Relaxed structures: β-Al0.5In0.25Ga1.25O3/β-Al1.5Ga0.5O3 on β-Al0.5Ga1.5O3(001)

Each layer is strained to the substrate's lattice, and an alloy is one ordered cell. In a superlattice, the layers' middles were held while the interfaces relaxed.

A superlattice of the two layers (Al20Ga17In3O60), relaxed in r2SCAN:
100
Lattice="12.142 0 0 0 3.007 0 5.2382 0 27.9055" pbc="T T T"
O 8.078 1.504 0.488
O 1.79 0 0.656
Ga 4.54 1.504 1.114
Ga 10.805 0 1.222
O 5.523 0 1.447
O 11.804 1.504 1.502
In 7.586 0 1.835
Al 1.458 1.504 1.808
O 3.26 1.504 2.45
O 9.598 0 2.65
O 1.283 0 3.162
O 7.516 1.504 3.393
Ga 3.146 0 3.845
Al 9.388 1.504 4.017
O 5.056 0 4.208
O 11.211 1.504 4.321
Ga 6.061 1.504 4.535
Ga 12.211 0 4.605
O 2.762 1.504 5.008
O 9.084 0 5.115
O 6.69 1.504 6.223
O 12.632 0 6.41
Ga 3.149 1.504 6.793
Ga 9.454 0 6.922
O 4.153 0 7.088
O 10.461 1.504 7.205
Al 12.251 1.504 7.54
In 6.211 0 7.569
O 1.918 1.504 8.179
O 8.244 0 8.36
O 12.073 0 8.886
O 6.159 1.504 9.115
Ga 1.798 0 9.566
Al 8.038 1.504 9.734
O 3.712 0 9.908
O 9.859 1.504 10.036
Ga 4.703 1.504 10.244
Ga 10.861 0 10.326
O 13.529 1.504 10.725
O 7.728 0 10.826
O 5.326 1.504 11.931
O 11.288 0 12.139
Ga 13.894 1.504 12.516
Ga 8.11 0 12.615
O 2.763 0 12.778
O 9.124 1.504 12.911
In 4.815 0 13.258
Al 10.911 1.504 13.268
O 12.689 1.504 13.935
O 6.87 0 14.013
O 10.738 0 14.656
O 4.767 1.504 14.806
Al 12.568 0 15.272
Al 6.675 1.504 15.36
O 14.436 0 15.536
O 8.528 1.504 15.627
Al 9.421 0 15.893
Ga 3.279 1.504 15.921
O 12.311 1.504 16.393
O 6.373 0 16.458
O 9.783 0 17.622
O 3.785 1.504 17.662
Al 6.718 0 18.171
Ga 12.759 1.504 18.169
O 7.622 1.504 18.434
O 13.798 0 18.461
Al 9.489 1.504 18.733
Al 3.521 0 18.757
O 5.366 0 19.371
O 11.328 1.504 19.382
O 9.332 0 20.123
O 15.512 1.504 20.111
Al 11.177 0 20.737
Al 5.209 1.504 20.76
O 13.042 0 21.032
O 7.077 1.504 21.06
Al 7.989 0 21.338
Ga 14.074 1.504 21.323
O 10.895 1.504 21.843
O 4.929 0 21.874
O 8.362 0 23.059
O 14.538 1.504 23.09
Al 5.302 0 23.595
Ga 11.359 1.504 23.61
O 12.391 0 23.912
O 6.209 1.504 23.871
Al 14.271 0 24.2
Al 8.066 1.504 24.175
O 16.115 0 24.821
O 9.918 1.504 24.812
O 14.118 1.504 25.528
O 7.91 0 25.553
Al 9.748 0 26.153
Al 15.971 1.504 26.224
O 11.609 0 26.485
O 5.7 1.504 26.547
Ga 12.664 1.504 26.702
Al 6.612 0 26.838
O 9.426 1.504 27.241
O 15.688 0 27.315
